Relaxed surfaces of Zr4HfC4 (P-1)

Miller indices refer to the conventional cell with roughly a = 5.8 Å, b = 7.5 Å, c = 7.4 Å, alpha = 90.0°, beta = 59.0°, gamma = 105.0°. A slab's termination, or an adsorbate's site, needn't be the most stable one. Unless it was free, the lattice is the bulk crystal's, which may come from another functional.

A (100) slab (16 C, 4 Hf and 16 Zr atoms), relaxed in RPBE:
36
Lattice="7.4585 0 0 0.0031 7.4829 0 0 0 22.3222" pbc="T T F"
C 7.12 1.1 7.649
C 1.088 4.147 7.609
C 5.625 5.651 7.609
Hf 0.39 6.356 7.621
C 2.587 7.072 7.603
Zr 4.906 0.264 7.707
Zr 1.788 1.802 7.711
Zr 6.442 3.457 7.699
Zr 3.295 4.958 7.733
C 4.856 0.378 9.946
Zr 7.035 1.205 9.92
C 1.856 1.862 9.948
C 6.34 3.369 9.938
Zr 1.157 4.034 10.007
C 3.354 4.867 9.979
Zr 5.531 5.586 10.003
Zr 2.668 7.16 10.004
Hf 4.112 2.614 10.059
Zr 4.793 0.323 12.318
Zr 1.93 1.897 12.319
C 4.108 2.615 12.344
Zr 6.305 3.449 12.315
Hf 3.35 4.869 12.263
C 1.122 4.114 12.384
C 5.606 5.621 12.375
Zr 0.427 6.277 12.402
C 2.606 7.105 12.377
Zr 4.167 2.525 14.589
Zr 1.019 4.026 14.623
Zr 5.674 5.681 14.612
Zr 2.556 7.219 14.615
C 4.875 0.411 14.719
Hf 7.072 1.126 14.701
C 1.836 1.832 14.714
C 6.374 3.336 14.714
C 0.342 6.383 14.673

A (100) slab with H added as an adsorbate (16 C, 1 H, 4 Hf and 16 Zr atoms), relaxed in RPBE with the first 18 atoms held:
37
Lattice="7.4585 0 0 0.0031 7.4829 0 0 0 22.3222" pbc="T T F"
C 7.12 1.1 6.399
Zr 6.442 3.457 6.449
C 1.088 4.147 6.359
C 5.625 5.651 6.359
Hf 0.39 6.356 6.371
C 2.587 7.072 6.353
Zr 4.906 0.264 6.457
Zr 1.788 1.802 6.461
Zr 3.295 4.958 6.483
C 4.856 0.378 8.696
Zr 7.035 1.205 8.67
C 1.856 1.862 8.698
C 6.34 3.369 8.688
C 3.354 4.867 8.729
Hf 4.112 2.614 8.809
Zr 1.157 4.034 8.757
Zr 5.531 5.586 8.753
Zr 2.668 7.16 8.754
Hf 3.351 4.868 10.997
Zr 4.794 0.323 11.068
Zr 1.93 1.896 11.068
C 4.108 2.618 11.091
Zr 6.307 3.448 11.064
C 1.127 4.115 11.134
C 5.602 5.619 11.121
C 2.604 7.101 11.125
Zr 0.429 6.277 11.155
Zr 4.173 2.508 13.333
H 3.384 4.85 13.336
Zr 1.001 4.021 13.37
Zr 5.689 5.683 13.354
C 0.36 6.377 13.446
Zr 2.551 7.236 13.36
C 4.87 0.395 13.49
Hf 7.071 1.123 13.454
C 1.841 1.848 13.482
C 6.357 3.342 13.48

A (113) slab (32 C, 8 Hf and 32 Zr atoms), relaxed in RPBE:
72
Lattice="10.5776 0 0 -0.0098 10.5976 0 0 0 22.2365" pbc="T T F"
C 8.983 0.5 7.586
Zr 0.488 1.562 7.588
C 5.776 1.602 7.595
C 2.644 2.62 7.574
C 10.085 3.679 7.61
C 6.844 4.791 7.589
Zr 5.974 6.814 7.64
C 0.541 6.929 7.601
C 7.906 7.923 7.556
Zr 9.999 9.011 7.588
C 1.573 10.044 7.58
Hf 3.616 0.636 7.696
Zr 7.963 2.658 7.69
Hf 4.815 3.598 7.685
Zr 1.485 4.657 7.692
Zr 9.02 5.838 7.695
Zr 2.452 8.006 7.664
Zr 6.962 10.126 7.675
C 3.659 0.524 9.907
Zr 5.819 1.579 9.895
C 7.964 2.636 9.935
C 4.752 3.695 9.922
Zr 6.857 4.744 9.9
C 1.558 4.76 9.936
C 9.017 5.826 9.936
C 5.828 6.892 9.907
C 2.595 7.962 9.908
C 6.902 10.068 9.919
Zr 8.904 0.565 9.967
Zr 2.722 2.704 9.975
Hf 9.983 3.789 9.982
Zr 3.734 5.839 10.007
Hf 0.57 6.798 9.958
Zr 7.857 7.889 9.952
Zr 4.759 9.014 9.994
Zr 1.655 10.044 9.952
Zr 1.581 4.763 12.243
Zr 2.606 7.939 12.229
Zr 3.627 0.476 12.262
C 8.963 0.544 12.301
Zr 0.531 1.601 12.342
Zr 8.023 2.614 12.27
C 2.69 2.656 12.33
Zr 4.685 3.734 12.284
C 10.015 3.71 12.317
C 3.745 5.815 12.328
Zr 9.06 5.889 12.284
C 0.512 6.885 12.329
Hf 5.77 6.98 12.278
C 7.9 7.952 12.301
C 4.781 9.017 12.3
Zr 10.06 9.033 12.337
Hf 6.934 9.988 12.254
C 1.587 10.082 12.315
Zr 8.963 0.522 14.547
Hf 2.733 2.543 14.541
Zr 7.897 7.94 14.542
Zr 4.854 9.121 14.545
C 0.574 1.578 14.642
Zr 5.861 1.618 14.649
Zr 9.955 3.652 14.562
Zr 6.918 4.766 14.649
Zr 3.887 5.772 14.572
C 5.799 6.848 14.635
Zr 0.366 6.963 14.596
C 10.073 8.987 14.647
C 6.832 10.098 14.627
Hf 1.525 10.18 14.551
C 3.705 0.56 14.662
C 7.944 2.68 14.65
C 4.766 3.733 14.657
C 9.011 5.854 14.681

A (113) slab with H added as an adsorbate (32 C, 1 H, 8 Hf and 32 Zr atoms), relaxed in RPBE with the first 36 atoms held:
73
Lattice="10.5776 0 0 -0.0098 10.5976 0 0 0 22.2365" pbc="T T F"
C 8.983 0.5 6.336
Zr 0.488 1.562 6.338
C 5.776 1.602 6.345
C 2.644 2.62 6.324
C 6.844 4.791 6.339
C 7.906 7.923 6.306
Zr 9.999 9.011 6.338
C 1.573 10.044 6.33
Hf 3.616 0.636 6.446
Zr 7.963 2.658 6.44
Hf 4.815 3.598 6.435
C 10.085 3.679 6.36
Zr 1.485 4.657 6.442
Zr 9.02 5.838 6.445
Zr 5.974 6.814 6.39
C 0.541 6.929 6.351
Zr 2.452 8.006 6.414
Zr 6.962 10.126 6.425
Zr 5.819 1.579 8.645
Zr 6.857 4.744 8.65
C 3.659 0.524 8.657
Zr 8.904 0.565 8.717
C 7.964 2.636 8.685
Zr 2.722 2.704 8.725
C 4.752 3.695 8.672
Hf 9.983 3.789 8.732
C 1.558 4.76 8.686
C 9.017 5.826 8.686
Hf 0.57 6.798 8.708
C 5.828 6.892 8.657
Zr 7.857 7.889 8.702
C 2.595 7.962 8.658
Zr 4.759 9.014 8.744
Zr 1.655 10.044 8.702
C 6.902 10.068 8.669
Zr 3.734 5.839 8.757
Zr 3.626 0.474 11.013
Zr 8.023 2.613 11.02
Zr 4.687 3.738 11.035
Zr 1.582 4.764 10.98
Zr 9.06 5.889 11.034
Hf 5.771 6.978 11.026
Zr 2.608 7.939 10.978
Hf 6.935 9.987 11.006
C 8.963 0.543 11.052
Zr 0.53 1.601 11.09
C 2.69 2.658 11.077
C 10.018 3.712 11.064
C 3.741 5.816 11.077
C 0.513 6.884 11.079
C 7.899 7.951 11.052
C 4.78 9.017 11.051
Zr 10.058 9.033 11.087
C 1.588 10.082 11.065
Zr 8.963 0.522 13.299
Hf 2.739 2.534 13.28
Zr 9.943 3.647 13.303
H 1.587 4.705 13.323
Zr 3.895 5.787 13.315
Zr 0.364 6.98 13.34
Zr 7.896 7.935 13.294
Zr 4.852 9.123 13.296
Hf 1.525 10.185 13.305
C 3.702 0.552 13.416
C 0.58 1.592 13.403
Zr 5.864 1.62 13.394
C 7.939 2.674 13.416
C 4.754 3.737 13.421
Zr 6.912 4.761 13.4
C 9.022 5.848 13.445
C 5.807 6.845 13.39
C 10.077 8.994 13.403
C 6.833 10.097 13.38

A (113) slab with H added as an adsorbate (32 C, 1 H, 8 Hf and 32 Zr atoms), relaxed in RPBE with the first 36 atoms held:
73
Lattice="10.5776 0 0 -0.0098 10.5976 0 0 0 22.2365" pbc="T T F"
C 8.983 0.5 6.336
Zr 0.488 1.562 6.338
C 5.776 1.602 6.345
C 2.644 2.62 6.324
C 6.844 4.791 6.339
C 7.906 7.923 6.306
Zr 9.999 9.011 6.338
C 1.573 10.044 6.33
Hf 3.616 0.636 6.446
Zr 7.963 2.658 6.44
Hf 4.815 3.598 6.435
C 10.085 3.679 6.36
Zr 1.485 4.657 6.442
Zr 9.02 5.838 6.445
Zr 5.974 6.814 6.39
C 0.541 6.929 6.351
Zr 2.452 8.006 6.414
Zr 6.962 10.126 6.425
Zr 5.819 1.579 8.645
Zr 6.857 4.744 8.65
C 3.659 0.524 8.657
Zr 8.904 0.565 8.717
C 7.964 2.636 8.685
Zr 2.722 2.704 8.725
C 4.752 3.695 8.672
Hf 9.983 3.789 8.732
C 1.558 4.76 8.686
C 9.017 5.826 8.686
Hf 0.57 6.798 8.708
C 5.828 6.892 8.657
Zr 7.857 7.889 8.702
C 2.595 7.962 8.658
Zr 4.759 9.014 8.744
Zr 1.655 10.044 8.702
C 6.902 10.068 8.669
Zr 3.734 5.839 8.757
Zr 3.628 0.475 11.014
Zr 8.022 2.614 11.021
Zr 4.687 3.737 11.034
Zr 1.581 4.761 10.99
Zr 9.059 5.892 11.034
Hf 5.772 6.978 11.028
Zr 2.606 7.937 10.966
C 4.779 9.016 11.05
Hf 6.935 9.988 11.005
C 8.961 0.544 11.051
Zr 0.529 1.602 11.093
C 2.691 2.657 11.082
C 10.015 3.709 11.068
C 3.743 5.82 11.076
C 0.514 6.887 11.075
C 7.9 7.952 11.051
Zr 10.061 9.031 11.088
C 1.588 10.082 11.062
Zr 8.959 0.521 13.299
Hf 2.731 2.543 13.295
Zr 9.954 3.65 13.316
Zr 3.886 5.758 13.314
Zr 0.359 6.951 13.338
Zr 7.9 7.94 13.296
H 2.621 7.993 13.322
Zr 4.867 9.121 13.287
Hf 1.515 10.196 13.292
C 3.691 0.549 13.424
C 0.574 1.589 13.4
Zr 5.863 1.622 13.398
C 7.942 2.679 13.407
C 4.765 3.73 13.416
Zr 6.917 4.772 13.399
C 9.01 5.855 13.445
C 5.791 6.861 13.398
C 10.083 8.987 13.407
C 6.839 10.098 13.385

A (113) slab with H added as an adsorbate (32 C, 1 H, 8 Hf and 32 Zr atoms), relaxed in RPBE with the first 36 atoms held:
73
Lattice="10.5776 0 0 -0.0098 10.5976 0 0 0 22.2365" pbc="T T F"
C 8.983 0.5 6.336
Zr 0.488 1.562 6.338
C 5.776 1.602 6.345
C 2.644 2.62 6.324
C 6.844 4.791 6.339
C 7.906 7.923 6.306
Zr 9.999 9.011 6.338
C 1.573 10.044 6.33
Hf 3.616 0.636 6.446
Zr 7.963 2.658 6.44
Hf 4.815 3.598 6.435
C 10.085 3.679 6.36
Zr 1.485 4.657 6.442
Zr 9.02 5.838 6.445
Zr 5.974 6.814 6.39
C 0.541 6.929 6.351
Zr 2.452 8.006 6.414
Zr 6.962 10.126 6.425
Zr 5.819 1.579 8.645
Zr 6.857 4.744 8.65
C 3.659 0.524 8.657
Zr 8.904 0.565 8.717
C 7.964 2.636 8.685
Zr 2.722 2.704 8.725
C 4.752 3.695 8.672
Hf 9.983 3.789 8.732
C 1.558 4.76 8.686
C 9.017 5.826 8.686
Hf 0.57 6.798 8.708
C 5.828 6.892 8.657
Zr 7.857 7.889 8.702
C 2.595 7.962 8.658
Zr 4.759 9.014 8.744
Zr 1.655 10.044 8.702
C 6.902 10.068 8.669
Zr 3.734 5.839 8.757
Zr 3.624 0.482 11.005
C 8.968 0.543 11.049
Zr 8.03 2.61 11.017
Zr 4.692 3.735 11.027
Zr 1.583 4.761 10.989
Zr 9.057 5.892 11.039
Hf 5.757 6.987 11.041
Zr 2.601 7.938 10.977
Hf 6.94 9.989 11.002
Zr 0.532 1.6 11.092
C 2.688 2.652 11.072
C 10.016 3.709 11.064
C 3.747 5.818 11.08
C 0.513 6.886 11.077
C 7.894 7.952 11.059
C 4.783 9.022 11.05
Zr 10.062 9.031 11.088
C 1.587 10.08 11.061
Zr 8.967 0.526 13.298
Hf 2.73 2.544 13.282
Zr 9.961 3.653 13.317
Zr 3.843 5.719 13.306
Zr 0.376 6.959 13.348
Zr 7.928 7.956 13.294
Zr 4.845 9.176 13.284
Hf 1.523 10.179 13.302
C 3.709 0.564 13.401
C 0.584 1.58 13.392
Zr 5.872 1.633 13.373
C 7.961 2.674 13.419
C 4.771 3.726 13.404
Zr 6.926 4.733 13.367
C 9.026 5.847 13.433
C 10.082 8.988 13.406
C 6.844 10.108 13.373
C 5.802 6.864 13.471
H 5.253 7.144 14.449
